Relaxed structures from a DFT study of AlBrCl3 adsorbed on Al-terminated γ-TiAl(110)

They can include metastable forms and reference structures, such as a clean host or a free molecule. Learned potentials proposed many of the starting structures, and made any amorphous part.

A slab (Al49BrCl3Ti36), relaxed in rev-vdW-DF2 with the first 48 atoms held:
89
Lattice="12.1905 0 0 -4.0635 11.2331 0 0 0 27.5" pbc="T T F"
Al 0 1.404 6
Al 4.064 1.404 6
Al 8.127 1.404 6
Al 0 4.212 6
Al 4.064 4.212 6
Al 8.127 4.212 6
Al 0 7.021 6
Al 4.064 7.021 6
Al 8.127 7.021 6
Al 0 9.829 6
Al 4.064 9.829 6
Al 8.127 9.829 6
Ti 2.032 0 7.404
Ti 6.095 0 7.404
Ti 10.159 0 7.404
Ti 2.032 2.808 7.404
Ti 6.095 2.808 7.404
Ti 10.159 2.808 7.404
Ti -2.032 5.617 7.404
Ti 2.032 5.617 7.404
Ti 6.095 5.617 7.404
Ti -2.032 8.425 7.404
Ti 2.032 8.425 7.404
Ti 6.095 8.425 7.404
Al 0 1.404 8.808
Al 4.064 1.404 8.808
Al 8.127 1.404 8.808
Al 0 4.212 8.808
Al 4.064 4.212 8.808
Al 8.127 4.212 8.808
Al 0 7.021 8.808
Al 4.064 7.021 8.808
Al 8.127 7.021 8.808
Al 0 9.829 8.808
Al 4.064 9.829 8.808
Al 8.127 9.829 8.808
Ti 2.032 0 10.212
Ti 6.095 0 10.212
Ti 10.159 0 10.212
Ti 2.032 2.808 10.212
Ti 6.095 2.808 10.212
Ti 10.159 2.808 10.212
Ti -2.032 5.617 10.212
Ti 2.032 5.617 10.212
Ti 6.095 5.617 10.212
Ti -2.032 8.425 10.212
Ti 2.032 8.425 10.212
Ti 6.095 8.425 10.212
Al -0.013 1.414 11.647
Al 4.063 1.409 11.645
Al 8.14 1.415 11.647
Al -0.013 4.202 11.647
Al 4.063 4.21 11.646
Al 8.141 4.202 11.647
Al 0.002 7.024 11.621
Al 4.062 7.01 11.635
Al 8.128 7.02 11.62
Al 0.002 9.839 11.633
Al 4.062 9.825 11.62
Al 8.126 9.829 11.619
Ti -2.03 5.619 13.026
Ti -2.024 8.428 13.022
Ti 2.033 8.426 13.031
Ti 6.086 8.423 13.023
Ti 6.093 11.23 13.027
Ti 2.01 0.009 13.057
Ti 6.117 0.006 13.055
Ti 2.016 2.81 13.075
Ti 6.11 2.81 13.073
Ti 2.005 5.611 13.062
Ti 6.121 5.609 13.06
Ti 10.159 2.806 13.19
Al 8.133 7.046 14.328
Al -0.002 7.053 14.335
Al 4.066 9.801 14.336
Al 8.122 9.805 14.326
Al 4.064 1.405 14.39
Al 4.063 4.213 14.391
Al 4.063 7.008 14.354
Al 0.001 9.843 14.353
Al 0.036 1.362 14.518
Al 8.093 1.367 14.516
Al 0.03 4.255 14.519
Al 8.096 4.254 14.522
Al 10.169 2.815 15.976
Cl -0.365 1.218 16.816
Cl -0.402 4.397 16.83
Cl 8.521 4.405 16.821
Br 8.444 1.109 16.996

A slab (Al49BrCl3Ti36), relaxed in rev-vdW-DF2 with the first 48 atoms held:
89
Lattice="12.1905 0 0 -4.0635 11.2331 0 0 0 27.5" pbc="T T F"
Al 0 1.404 6
Al 4.064 1.404 6
Al 8.127 1.404 6
Al 0 4.212 6
Al 4.064 4.212 6
Al 8.127 4.212 6
Al 0 7.021 6
Al 4.064 7.021 6
Al 8.127 7.021 6
Al 0 9.829 6
Al 4.064 9.829 6
Al 8.127 9.829 6
Ti 2.032 0 7.404
Ti 6.095 0 7.404
Ti 10.159 0 7.404
Ti 2.032 2.808 7.404
Ti 6.095 2.808 7.404
Ti 10.159 2.808 7.404
Ti -2.032 5.617 7.404
Ti 2.032 5.617 7.404
Ti 6.095 5.617 7.404
Ti -2.032 8.425 7.404
Ti 2.032 8.425 7.404
Ti 6.095 8.425 7.404
Al 0 1.404 8.808
Al 4.064 1.404 8.808
Al 8.127 1.404 8.808
Al 0 4.212 8.808
Al 4.064 4.212 8.808
Al 8.127 4.212 8.808
Al 0 7.021 8.808
Al 4.064 7.021 8.808
Al 8.127 7.021 8.808
Al 0 9.829 8.808
Al 4.064 9.829 8.808
Al 8.127 9.829 8.808
Ti 2.032 0 10.212
Ti 6.095 0 10.212
Ti 10.159 0 10.212
Ti 2.032 2.808 10.212
Ti 6.095 2.808 10.212
Ti 10.159 2.808 10.212
Ti -2.032 5.617 10.212
Ti 2.032 5.617 10.212
Ti 6.095 5.617 10.212
Ti -2.032 8.425 10.212
Ti 2.032 8.425 10.212
Ti 6.095 8.425 10.212
Al -0.002 1.407 11.623
Al 8.135 1.406 11.636
Al 0.003 4.227 11.624
Al 4.062 4.194 11.646
Al 8.129 4.208 11.636
Al 0 7.041 11.643
Al 4.063 7.013 11.633
Al 8.126 7.014 11.629
Al 4.068 9.827 11.626
Al 8.123 9.827 11.629
Al 4.061 1.395 11.663
Al -0.005 9.841 11.66
Ti 10.181 0.005 13.013
Ti 10.175 2.82 13.025
Ti -2.028 5.639 13.034
Ti 2.036 5.622 13.046
Ti 6.088 5.587 13.043
Ti 6.101 8.407 13.013
Ti 1.95 0.001 13.095
Ti 6.154 0.006 13.094
Ti 1.988 2.797 13.063
Ti 6.132 2.779 13.091
Ti -2.078 8.447 13.078
Ti 2.054 8.444 13.061
Al -0.012 4.248 14.343
Al 4.043 1.391 14.388
Al 4.053 4.188 14.372
Al 8.153 4.21 14.369
Al -0.002 7.048 14.365
Al 4.082 7.013 14.366
Al 8.112 7.001 14.354
Al -0.013 9.846 14.38
Al 4.121 9.815 14.358
Al -0.045 1.428 14.482
Al 8.232 1.392 14.479
Al 8.043 9.823 14.485
Cl 0.001 1.78 16.999
Cl 7.376 9.642 17.031
Br 8.606 0.907 17.275
Al 10.805 0.324 17.894
Cl 10.967 0.293 19.986

A slab (Al49BrCl3Ti36), relaxed in rev-vdW-DF2 with the first 48 atoms held:
89
Lattice="12.1905 0 0 -4.0635 11.2331 0 0 0 27.5" pbc="T T F"
Al 0 1.404 6
Al 4.064 1.404 6
Al 8.127 1.404 6
Al 0 4.212 6
Al 4.064 4.212 6
Al 8.127 4.212 6
Al 0 7.021 6
Al 4.064 7.021 6
Al 8.127 7.021 6
Al 0 9.829 6
Al 4.064 9.829 6
Al 8.127 9.829 6
Ti 2.032 0 7.404
Ti 6.095 0 7.404
Ti 10.159 0 7.404
Ti 2.032 2.808 7.404
Ti 6.095 2.808 7.404
Ti 10.159 2.808 7.404
Ti -2.032 5.617 7.404
Ti 2.032 5.617 7.404
Ti 6.095 5.617 7.404
Ti -2.032 8.425 7.404
Ti 2.032 8.425 7.404
Ti 6.095 8.425 7.404
Al 0 1.404 8.808
Al 4.064 1.404 8.808
Al 8.127 1.404 8.808
Al 0 4.212 8.808
Al 4.064 4.212 8.808
Al 8.127 4.212 8.808
Al 0 7.021 8.808
Al 4.064 7.021 8.808
Al 8.127 7.021 8.808
Al 0 9.829 8.808
Al 4.064 9.829 8.808
Al 8.127 9.829 8.808
Ti 2.032 0 10.212
Ti 6.095 0 10.212
Ti 10.159 0 10.212
Ti 2.032 2.808 10.212
Ti 6.095 2.808 10.212
Ti 10.159 2.808 10.212
Ti -2.032 5.617 10.212
Ti 2.032 5.617 10.212
Ti 6.095 5.617 10.212
Ti -2.032 8.425 10.212
Ti 2.032 8.425 10.212
Ti 6.095 8.425 10.212
Al -0.006 1.407 11.636
Al 8.131 1.407 11.624
Al 0.002 4.216 11.637
Al 4.057 4.193 11.646
Al 8.13 4.221 11.623
Al 0.009 7.037 11.644
Al 4.056 7.008 11.63
Al 8.128 7.022 11.631
Al 4.064 9.826 11.629
Al 8.122 9.828 11.626
Al 4.064 1.395 11.663
Al 0.008 9.841 11.66
Ti 10.137 0.006 13.013
Ti 10.153 2.82 13.024
Ti -2.019 5.641 13.037
Ti 6.089 5.599 13.034
Ti 6.078 8.41 13.011
Ti 1.972 0.007 13.093
Ti 6.177 0.001 13.096
Ti 1.987 2.784 13.092
Ti 6.138 2.792 13.062
Ti 2.026 5.608 13.054
Ti -2.044 8.448 13.061
Ti 2.079 8.441 13.08
Al 8.146 4.242 14.338
Al 4.078 1.392 14.387
Al -0.023 4.22 14.376
Al 4.068 4.184 14.368
Al 0.007 7.044 14.371
Al 4.072 6.994 14.359
Al 8.108 7.025 14.357
Al 0.017 9.848 14.381
Al 8.068 9.813 14.356
Al -0.103 1.39 14.483
Al 8.176 1.429 14.48
Al 4.144 9.825 14.486
Cl 8.135 1.783 16.997
Cl 4.844 9.649 17.036
Br 11.728 0.939 17.268
Al 9.533 0.337 17.891
Cl 9.383 0.321 19.984

A slab (Al49BrCl3Ti36), relaxed in rev-vdW-DF2 with the first 48 atoms held:
89
Lattice="12.1905 0 0 -4.0635 11.2331 0 0 0 27.5" pbc="T T F"
Al 0 1.404 6
Al 4.064 1.404 6
Al 8.127 1.404 6
Al 0 4.212 6
Al 4.064 4.212 6
Al 8.127 4.212 6
Al 0 7.021 6
Al 4.064 7.021 6
Al 8.127 7.021 6
Al 0 9.829 6
Al 4.064 9.829 6
Al 8.127 9.829 6
Ti 2.032 0 7.404
Ti 6.095 0 7.404
Ti 10.159 0 7.404
Ti 2.032 2.808 7.404
Ti 6.095 2.808 7.404
Ti 10.159 2.808 7.404
Ti -2.032 5.617 7.404
Ti 2.032 5.617 7.404
Ti 6.095 5.617 7.404
Ti -2.032 8.425 7.404
Ti 2.032 8.425 7.404
Ti 6.095 8.425 7.404
Al 0 1.404 8.808
Al 4.064 1.404 8.808
Al 8.127 1.404 8.808
Al 0 4.212 8.808
Al 4.064 4.212 8.808
Al 8.127 4.212 8.808
Al 0 7.021 8.808
Al 4.064 7.021 8.808
Al 8.127 7.021 8.808
Al 0 9.829 8.808
Al 4.064 9.829 8.808
Al 8.127 9.829 8.808
Ti 2.032 0 10.212
Ti 6.095 0 10.212
Ti 10.159 0 10.212
Ti 2.032 2.808 10.212
Ti 6.095 2.808 10.212
Ti 10.159 2.808 10.212
Ti -2.032 5.617 10.212
Ti 2.032 5.617 10.212
Ti 6.095 5.617 10.212
Ti -2.032 8.425 10.212
Ti 2.032 8.425 10.212
Ti 6.095 8.425 10.212
Al -0.002 1.4 11.636
Al 4.061 1.396 11.622
Al 8.134 1.426 11.647
Al 0.007 4.21 11.635
Al 4.059 4.21 11.624
Al 0.004 7.022 11.625
Al 4.064 7.023 11.63
Al -0.001 9.829 11.63
Al 4.072 9.843 11.63
Al 8.117 9.812 11.644
Al 8.127 4.221 11.665
Al 8.119 7.006 11.661
Ti 6.103 0.021 13.035
Ti 2.035 2.796 13.02
Ti 2.049 5.612 13.01
Ti 2.049 8.444 13.006
Ti -2.045 11.208 13.035
Ti 10.165 0.01 13.053
Ti 6.047 2.828 13.067
Ti 10.211 2.834 13.095
Ti -1.966 5.607 13.097
Ti 6.01 5.614 13.101
Ti -2.02 8.401 13.059
Ti 6.05 8.408 13.079
Al 4.042 1.374 14.338
Al 0.026 1.395 14.376
Al 8.124 1.435 14.369
Al 8.115 4.224 14.388
Al 0.061 7.04 14.353
Al 8.112 6.999 14.38
Al 0.018 9.826 14.354
Al 8.12 9.805 14.37
Al 4.057 9.857 14.358
Al 0.115 4.229 14.497
Al 4.004 4.189 14.486
Al 3.982 7.027 14.478
Cl 3.979 3.785 16.996
Cl 0.486 4.519 17.109
Br 3.106 7.253 17.18
Al 2.459 5.108 17.887
Cl 2.448 4.945 19.98
